Relaxed structures: Hf2Ni3Cu4

In Hf2Ni3Cu4, one Hf atom in 8 was replaced by Sc, Mn or Zr. All runs used one cell of 36 atoms, in which the atoms and the lattice relaxed.

Sc substituting for Hf in Hf2Ni3Cu4 (C2/m), 1 in 8, relaxed in r2SCAN:
36
Lattice="0 8.1728 0 4.0798 -4.0864 -6.04 -5.3968 -4.0864 -6.0573" pbc="T T T"
Ni -1.317 0 -12.094
Hf -1.301 -4.086 -10.584
Cu -1.313 -1.341 -10.012
Cu -1.313 1.341 -10.012
Cu -0.668 -5.417 -8.139
Cu -0.668 -2.756 -8.139
Cu -3.034 -1.327 -8.141
Cu 1.704 -1.327 -8.131
Cu -3.034 1.327 -8.141
Cu 1.704 1.327 -8.131
Hf -3.041 -4.086 -7.575
Hf 1.697 -4.086 -7.561
Sc -0.672 0 -7.595
Ni -0.662 -4.086 -6.053
Ni -4.213 -2.044 -6.061
Ni -4.213 2.044 -6.061
Ni 0.532 -2.053 -6.035
Ni -1.848 -2.049 -6.04
Ni 2.895 -2.045 -6.048
Ni -3.036 0 -6.04
Ni 1.718 0 -6.034
Ni -1.848 2.049 -6.04
Ni 2.895 2.045 -6.048
Ni 0.532 2.053 -6.035
Hf -0.643 0 -4.56
Hf -3.009 4.086 -4.549
Hf 1.725 4.086 -4.526
Cu -3.02 -1.333 -3.954
Cu -3.02 1.333 -3.954
Cu -0.652 2.758 -3.952
Cu -0.652 5.415 -3.952
Cu 1.721 -1.331 -3.947
Cu 1.721 1.331 -3.947
Cu -0.011 -1.323 -2.098
Cu -0.011 1.323 -2.098
Hf -0.011 4.086 -1.517

Sc substituting for Hf in Hf2Ni3Cu4 (C2/m), 1 in 8, relaxed in PBEsol:
36
Lattice="0 8.1355 0 4.0584 -4.0678 -6.0068 -5.3837 -4.0678 -6.0343" pbc="T T T"
Ni -1.325 0 -12.038
Hf -1.31 -4.068 -10.532
Cu -1.322 -1.333 -9.965
Cu -1.322 1.333 -9.965
Cu -0.671 -5.393 -8.101
Cu -0.671 -2.743 -8.101
Cu -3.027 -1.319 -8.106
Cu 1.69 -1.319 -8.09
Cu -3.027 1.319 -8.106
Cu 1.69 1.319 -8.09
Sc -0.676 0 -7.56
Hf -3.035 -4.068 -7.545
Hf 1.684 -4.068 -7.526
Ni -0.666 -4.068 -6.024
Ni -4.204 -2.035 -6.037
Ni -1.847 -2.039 -6.013
Ni 0.523 -2.043 -6.006
Ni 2.878 -2.035 -6.016
Ni -3.031 0 -6.015
Ni 1.704 0 -6.004
Ni -4.204 2.035 -6.037
Ni -1.847 2.039 -6.013
Ni 0.523 2.043 -6.006
Ni 2.878 2.035 -6.016
Hf -0.647 0 -4.536
Hf -3.005 4.068 -4.528
Hf 1.712 4.068 -4.5
Cu -3.016 -1.325 -3.938
Cu 1.708 -1.324 -3.926
Cu -3.016 1.325 -3.938
Cu 1.708 1.324 -3.926
Cu -0.657 2.746 -3.933
Cu -0.657 5.389 -3.933
Cu -0.01 -1.316 -2.088
Cu -0.01 1.316 -2.088
Hf -0.011 4.068 -1.513

Mn substituting for Hf in Hf2Ni3Cu4 (C2/m), 1 in 8, spin-polarized, relaxed in r2SCAN:
36
Lattice="0 8.1629 0 4.0693 -4.0814 -6.0154 -5.3824 -4.0814 -6.0323" pbc="T T T"
Ni -1.313 0 -12.042
Hf -1.293 -4.081 -10.535
Cu -1.301 -1.32 -9.953
Cu -1.301 1.32 -9.953
Cu -0.661 -5.448 -8.101
Cu -0.661 -2.715 -8.101
Cu -2.978 -1.302 -8.104
Cu 1.646 -1.304 -8.087
Cu -2.978 1.302 -8.104
Cu 1.646 1.304 -8.087
Hf -3.031 -4.081 -7.55
Hf 1.694 -4.081 -7.545
Mn -0.661 0 -7.533
Ni -0.666 -4.081 -6.038
Ni 0.53 -2.053 -6.007
Ni -4.199 -2.043 -6.039
Ni -1.842 -2.045 -6.022
Ni 2.89 -2.044 -6.024
Ni -3.024 0 -6.02
Ni 1.716 0 -6.003
Ni -4.199 2.043 -6.039
Ni -1.842 2.045 -6.022
Ni 2.89 2.044 -6.024
Ni 0.53 2.053 -6.007
Hf -0.633 0 -4.612
Hf -3.007 4.081 -4.52
Hf 1.699 4.081 -4.514
Cu -2.999 -1.325 -3.939
Cu 1.718 -1.337 -3.921
Cu -2.999 1.325 -3.939
Cu 1.718 1.337 -3.921
Cu -0.674 2.752 -3.93
Cu -0.674 5.411 -3.93
Cu -0.013 -1.319 -2.098
Cu -0.013 1.319 -2.098
Hf -0.01 4.081 -1.517

Mn substituting for Hf in Hf2Ni3Cu4 (C2/m), 1 in 8, spin-polarized, relaxed in PBEsol:
36
Lattice="0 8.1208 0 4.0481 -4.0604 -5.984 -5.3617 -4.0604 -6.0058" pbc="T T T"
Ni -1.313 0 -11.986
Hf -1.295 -4.06 -10.481
Cu -1.298 -1.307 -9.902
Cu -1.298 1.307 -9.902
Cu -0.658 -5.425 -8.062
Cu -0.658 -2.696 -8.062
Cu -2.959 -1.291 -8.068
Cu 1.624 -1.291 -8.05
Cu -2.959 1.291 -8.068
Cu 1.624 1.291 -8.05
Hf -3.016 -4.06 -7.516
Hf 1.681 -4.06 -7.508
Mn -0.662 0 -7.475
Ni -0.667 -4.06 -6.008
Ni -4.183 -2.032 -6.013
Ni -1.835 -2.032 -5.998
Ni 0.524 -2.04 -5.98
Ni 2.874 -2.032 -5.992
Ni -3.012 0 -5.996
Ni 1.703 0 -5.976
Ni -4.183 2.032 -6.013
Ni -1.835 2.032 -5.998
Ni 0.524 2.04 -5.98
Ni 2.874 2.032 -5.992
Hf -0.636 0 -4.596
Hf -3.001 4.06 -4.492
Hf 1.689 4.06 -4.487
Cu -2.987 -1.316 -3.923
Cu 1.706 -1.329 -3.901
Cu -2.987 1.316 -3.923
Cu 1.706 1.329 -3.901
Cu -0.676 2.739 -3.912
Cu -0.676 5.382 -3.912
Cu -0.012 -1.311 -2.089
Cu -0.012 1.311 -2.089
Hf -0.011 4.06 -1.513

Zr substituting for Hf in Hf2Ni3Cu4 (C2/m), 1 in 8, relaxed in r2SCAN:
36
Lattice="0 8.1707 0 4.0809 -4.0853 -6.0496 -5.3982 -4.0853 -6.067" pbc="T T T"
Hf -1.307 -4.085 -10.599
Cu -1.314 -1.336 -10.025
Cu -1.314 1.336 -10.025
Cu -0.667 -5.404 -8.157
Cu -0.667 -2.767 -8.157
Cu -3.048 -1.334 -8.159
Cu 1.718 -1.334 -8.152
Cu -3.048 1.334 -8.159
Cu 1.718 1.334 -8.152
Hf -3.04 -4.085 -7.579
Hf 1.7 -4.085 -7.569
Zr -0.669 0 -7.584
Ni -4.213 -2.044 -6.064
Ni -1.847 -2.049 -6.057
Ni 0.53 -2.048 -6.055
Ni 2.897 -2.043 -6.052
Ni -3.035 0 -6.06
Ni 1.719 0 -6.052
Ni -4.213 2.044 -6.064
Ni -1.847 2.049 -6.057
Ni 0.53 2.048 -6.055
Ni 2.897 2.043 -6.052
Ni -0.658 4.085 -6.056
Hf -0.649 0 -4.542
Hf -3.018 4.085 -4.544
Hf 1.727 4.085 -4.533
Cu -3.022 -1.33 -3.964
Cu 1.717 -1.326 -3.959
Cu -3.022 1.33 -3.964
Cu 1.717 1.326 -3.959
Cu -0.647 2.756 -3.963
Cu -0.647 5.414 -3.963
Cu -0.008 -1.327 -2.098
Cu -0.008 1.327 -2.098
Hf -0.011 4.085 -1.515
Ni -0.001 0 0

Zr substituting for Hf in Hf2Ni3Cu4 (C2/m), 1 in 8, relaxed in PBEsol:
36
Lattice="0 8.1329 0 4.0586 -4.0664 -6.0145 -5.387 -4.0664 -6.0441" pbc="T T T"
Hf -1.319 -4.066 -10.545
Cu -1.325 -1.327 -9.976
Cu -1.325 1.327 -9.976
Cu -0.672 -5.38 -8.117
Cu -0.672 -2.753 -8.117
Cu -3.042 -1.326 -8.123
Cu 1.702 -1.326 -8.109
Cu -3.042 1.326 -8.123
Cu 1.702 1.326 -8.109
Hf -3.036 -4.066 -7.548
Hf 1.686 -4.066 -7.533
Zr -0.674 0 -7.549
Ni -4.206 -2.034 -6.04
Ni -1.848 -2.039 -6.03
Ni 0.52 -2.038 -6.025
Ni 2.878 -2.033 -6.018
Ni -3.031 0 -6.034
Ni 1.704 0 -6.021
Ni -4.206 2.034 -6.04
Ni -1.848 2.039 -6.03
Ni 0.52 2.038 -6.025
Ni 2.878 2.033 -6.018
Ni -0.664 4.066 -6.027
Hf -0.655 0 -4.518
Hf -3.016 4.066 -4.522
Hf 1.712 4.066 -4.506
Cu -3.02 -1.322 -3.949
Cu 1.702 -1.319 -3.937
Cu -3.02 1.322 -3.949
Cu 1.702 1.319 -3.937
Cu -0.654 2.745 -3.944
Cu -0.654 5.388 -3.944
Cu -0.007 -1.32 -2.088
Cu -0.007 1.32 -2.088
Hf -0.01 4.066 -1.511
Ni -0.001 0 0
